Relaxed point defects in Cd3In2Se6 (R3)

Each is one defect in a periodic cell, named by the atoms that it adds and removes. Nearby atoms may have rearranged, and its site needn't be the most stable one. Unless it was free, the lattice is the bulk crystal's, which may come from another functional.

One Se vacancy (Cd15In10Se29, charge +2), relaxed in r2SCAN+rVV10:
54
Lattice="0 -8.4377 -6.8502 10.9609 -6.3283 0 -3.6536 -10.5471 6.8502" pbc="T T T"
In 0.004 -8.446 -4.668
Se 9.848 -17.082 -4.197
Se 6.156 -14.657 -4.232
Se 9.522 -12.658 -4.179
Se 6.167 -10.692 -4.21
Se 2.558 -8.274 -4.181
Se 2.278 -12.684 -4.144
In 7.338 -16.873 -3.51
In 3.647 -10.54 -3.507
In 3.687 -14.756 -3.392
Se 3.664 -18.993 -1.271
Se 7.331 -12.716 -1.283
Se 3.597 -6.341 -1.281
Se -0.048 -12.517 -1.243
Se 0.101 -16.766 -0.932
Se 7.237 -16.794 -0.878
Se 3.608 -10.615 -0.884
Se 7.233 -8.453 -0.878
Se 0.116 -4.312 -0.925
Se 7.337 -20.997 -0.83
Se 3.667 -14.719 -0.793
Cd 6.147 -10.762 -0.058
Cd 5.964 -23.069 -0.014
Cd 2.508 -20.876 0.022
Cd -1.057 -18.918 -0.021
Cd 5.866 -18.93 0.039
Cd 2.627 -17.032 0.001
Cd -1.084 -14.567 -0.028
Cd 2.164 -12.697 0.045
Cd 9.705 -8.58 -0.047
Cd 5.871 -6.327 -0.017
Cd 6.162 -14.539 0.112
Cd 9.363 -12.31 0.138
Cd 2.602 -4.434 0.12
Cd 2.989 -8.31 0.161
Cd -1.452 -11.054 0.254
Se 2.298 -16.896 2.619
Se -1.117 -14.91 2.605
Se 2.496 -12.522 2.646
Se 5.974 -10.551 2.596
Se 6.18 -18.864 2.688
Se 6.193 -14.915 2.731
Se 2.562 -8.586 2.696
Se -1.144 -6.206 2.675
Se -1.415 -10.575 2.807
In 7.322 -21.142 3.293
In 3.641 -14.773 3.328
In 0.029 -8.45 3.315
In 3.653 -19.001 3.359
In 0.019 -12.706 3.425
In 7.285 -12.645 3.42
Se 3.529 -14.744 5.936
Se -0.001 -12.722 6.025
Se 7.306 -16.852 6.291

One Se vacancy (Cd15In10Se29), relaxed in r2SCAN+rVV10:
54
Lattice="0 -8.4377 -6.8502 10.9609 -6.3283 0 -3.6536 -10.5471 6.8502" pbc="T T T"
Se 9.82 -16.849 -4.209
Se 6.112 -14.656 -4.225
Se 10.016 -12.403 -4.151
Se 6.186 -10.735 -4.214
Se 2.564 -8.377 -4.167
Se 2.295 -12.697 -4.131
In 7.32 -16.837 -3.459
In 3.635 -14.809 -3.42
In 3.699 -10.611 -3.403
In 7.374 -8.538 -3.44
In 0.067 -8.347 -3.386
Se 3.665 -19.03 -1.261
Se 0.12 -12.382 -1.318
Se 3.617 -6.253 -1.272
Se 7.33 -12.651 -1.238
Cd -1.02 -14.59 -0.958
Se 0.05 -16.956 -0.851
Se 7.272 -16.838 -0.854
Se 7.328 -21.028 -0.844
Se 3.622 -14.763 -0.808
Se 3.666 -10.562 -0.783
Se 0 -8.404 -0.779
Se 7.314 -8.415 -0.831
Se 0.031 -4.148 -0.807
Cd 2.492 -20.949 -0.011
Cd 5.876 -18.95 0.046
Cd 2.611 -17.077 0.033
Cd 6.152 -14.557 0.01
Cd 9.586 -12.592 -0.01
Cd 6.226 -10.691 -0.001
Cd 2.546 -8.241 -0.024
Cd 9.835 -8.207 -0.001
Cd 5.871 -6.322 -0.026
Cd 6.27 -23.317 0.083
Cd -1.443 -19.065 0.064
Cd 2.233 -12.684 0.116
Cd -1.186 -10.667 0.068
Cd 2.542 -4.354 0.106
Se 6.035 -14.869 2.642
Se 5.983 -10.527 2.634
Se 2.54 -8.605 2.622
Se 6.188 -18.862 2.652
Se 2.323 -17.003 2.659
Se 2.023 -12.818 2.732
Se -1.449 -10.64 2.669
Se -1.192 -6.375 2.696
In 3.537 -14.824 3.449
In -3.117 -14.512 3.429
In -0.556 -13.072 3.418
In 7.22 -12.687 3.388
In 0.033 -8.646 3.362
Se 7.317 -16.808 5.612
Se -0.029 -12.672 6.003
Se 3.707 -14.77 6.06

One Se vacancy (Cd15In10Se29, charge +1, atomic moments summing to 0.5 μB), relaxed in r2SCAN+rVV10:
54
Lattice="0 -8.4377 -6.8502 10.9609 -6.3283 0 -3.6536 -10.5471 6.8502" pbc="T T T"
Se 9.837 -16.983 -4.232
Se 6.194 -14.634 -4.22
Se 2.325 -12.687 -4.221
Se 9.604 -12.675 -4.186
Se 6.184 -10.673 -4.188
Se 2.503 -8.351 -4.204
In 7.322 -16.88 -3.489
In 3.691 -14.801 -3.502
In 3.677 -10.593 -3.442
In -0.012 -8.44 -3.404
In 7.308 -8.447 -3.425
Se 3.576 -18.96 -1.307
Se -0.004 -12.687 -1.301
Se 7.319 -12.645 -1.265
Se 3.655 -6.313 -1.309
Se 7.265 -21.154 -0.887
Se 7.298 -16.887 -0.868
Se 3.646 -14.693 -0.876
Se 3.65 -10.554 -0.846
Se 0.017 -8.409 -0.815
Se 7.262 -8.42 -0.831
Se 0 -4.183 -0.843
Cd 5.872 -19.037 -0.084
Cd 6.171 -23.415 0.049
Cd 2.56 -20.899 0.049
Cd 6.189 -14.581 -0.019
Cd 2.2 -12.635 0.028
Cd 9.539 -12.645 0.022
Cd -1.094 -10.685 -0.037
Cd 6.191 -10.729 0.009
Cd 2.559 -8.248 -0.015
Cd 9.772 -8.245 -0.028
Cd 5.864 -6.304 0.003
Cd 2.55 -4.398 -0.012
Cd -1.683 -19.437 0.18
Cd 3.031 -16.995 0.171
Cd -1.415 -14.156 0.182
Se 6.127 -18.891 2.58
Se 2.311 -16.864 2.644
Se -1.16 -14.905 2.64
Se 6.174 -14.879 2.626
Se -1.343 -10.572 2.603
Se 5.955 -10.557 2.643
Se 2.567 -8.571 2.606
Se -1.119 -6.213 2.638
Se 2.484 -12.541 2.65
In 7.356 -12.649 3.332
In 7.278 -21.095 3.407
In 3.683 -14.735 3.403
In -0.016 -12.647 3.394
In 0.047 -8.461 3.556
Se 7.303 -16.85 5.545
Se 3.654 -14.741 6.007
Se 0.046 -12.659 6.005

One Se vacancy (Cd30In20Se59, charge -1, atomic moments summing to 0.6 μB), relaxed in r2SCAN+rVV10:
109
Lattice="-3.6536 2.1094 -13.7004 7.3072 -12.6565 0 -10.9609 -10.5471 6.8502" pbc="T T T"
Se -1.18 -10.452 -11.068
Se -4.781 -4.151 -11.08
Se -4.794 -0.081 -11.055
Se 2.341 -8.403 -11.041
Se -1.295 -2.116 -11.032
In -3.317 -6.409 -10.652
In -0.022 -4.457 -10.527
In 0.015 -12.646 -10.291
In -3.68 -10.568 -10.321
In 3.665 -10.524 -10.287
In -7.247 -4.227 -10.31
Se -3.648 -14.767 -8.095
Se -7.289 -8.432 -8.107
Se 0.001 -8.4 -8.144
Se -3.661 -2.063 -8.094
Se -3.553 -6.338 -7.933
Se 0.007 -4.259 -7.828
Se -7.299 -16.877 -7.66
Se -7.338 -12.664 -7.695
Se 0.022 -12.63 -7.675
Se -3.656 -10.565 -7.704
Se -10.955 -10.55 -7.7
Se 3.648 -10.532 -7.676
Se -10.954 -6.335 -7.691
Se -7.275 -4.212 -7.697
Cd -4.702 -4.125 -6.958
Cd -1.392 -14.77 -6.861
Cd -1.13 -10.327 -6.872
Cd -4.987 -8.374 -6.948
Cd 2.227 -8.431 -6.856
Cd -8.399 -6.481 -6.859
Cd -1.37 -2.18 -6.935
Cd -4.772 -16.699 -6.828
Cd -8.741 -14.786 -6.821
Cd -12.068 -12.804 -6.821
Cd -4.786 -12.827 -6.846
Cd 2.564 -12.801 -6.778
Cd -8.424 -10.351 -6.838
Cd -12.392 -8.453 -6.841
Cd -1.11 -6.465 -6.843
Se -4.787 -8.311 -4.275
Se -4.775 -4.294 -4.276
Se -1.137 -2.005 -4.272
Se -4.746 -16.994 -4.19
Se -8.372 -14.615 -4.195
Se -1.136 -14.642 -4.217
Se -4.971 -12.651 -4.203
Se -8.444 -10.635 -4.205
Se -1.116 -10.6 -4.223
Se -12.112 -8.313 -4.205
Se 2.495 -8.28 -4.213
Se -8.627 -6.317 -4.212
Se -1.332 -6.328 -4.203
Se 2.352 -12.599 -4.138
In -7.256 -16.836 -3.464
In -3.622 -10.522 -3.488
In -7.27 -8.423 -3.472
In -7.266 -4.206 -3.48
In 0.005 -4.208 -3.458
In -3.621 -2.089 -3.475
In -3.626 -14.759 -3.442
In -10.955 -10.552 -3.446
In 0.032 -8.399 -3.366
In 3.618 -10.449 -3.283
Se 0.004 -12.645 -1.251
Se -3.647 -6.305 -1.279
Se -3.671 -18.989 -1.198
Se -7.313 -12.656 -1.237
Se 0.027 -16.863 -0.863
Se 3.661 -14.741 -0.862
Se -3.649 -10.531 -0.876
Se -7.287 -8.426 -0.859
Se 3.486 -6.579 -0.907
Se 0 -4.211 -0.853
Se -7.294 -16.867 -0.844
Se -3.642 -14.766 -0.829
Se -10.965 -10.526 -0.827
Se 0.082 -8.432 -0.762
Se 3.549 -10.359 -0.652
Cd -1.394 -18.984 -0.012
Cd -4.775 -17.027 0.046
Cd -8.49 -14.599 -0.024
Cd -1.111 -14.578 0.009
Cd -5.06 -12.655 -0.01
Cd 2.272 -12.617 -0.031
Cd -8.416 -10.693 -0.003
Cd -1.11 -10.696 0.011
Cd 6.114 -10.705 0.005
Cd -4.761 -8.238 -0.007
Cd -1.419 -6.359 0.004
Cd -4.733 -4.366 0.01
Cd -1.126 -1.931 0.001
Cd -4.807 -20.918 0.071
Cd 2.353 -8.147 0.9
Se -1.165 -18.874 2.639
Se 2.341 -16.878 2.65
Se -8.452 -14.885 2.638
Se -1.158 -14.917 2.643
Se -4.809 -12.54 2.635
Se -1.358 -10.582 2.643
Se -8.646 -10.543 2.642
Se -4.798 -8.535 2.629
Se -4.861 -21.17 2.72
Se -5.028 -16.877 2.693
In -3.649 -18.973 3.438
In -3.657 -14.763 3.394
In -7.308 -12.661 3.388
In -7.293 -8.43 3.398
Se -10.984 -10.518 5.61
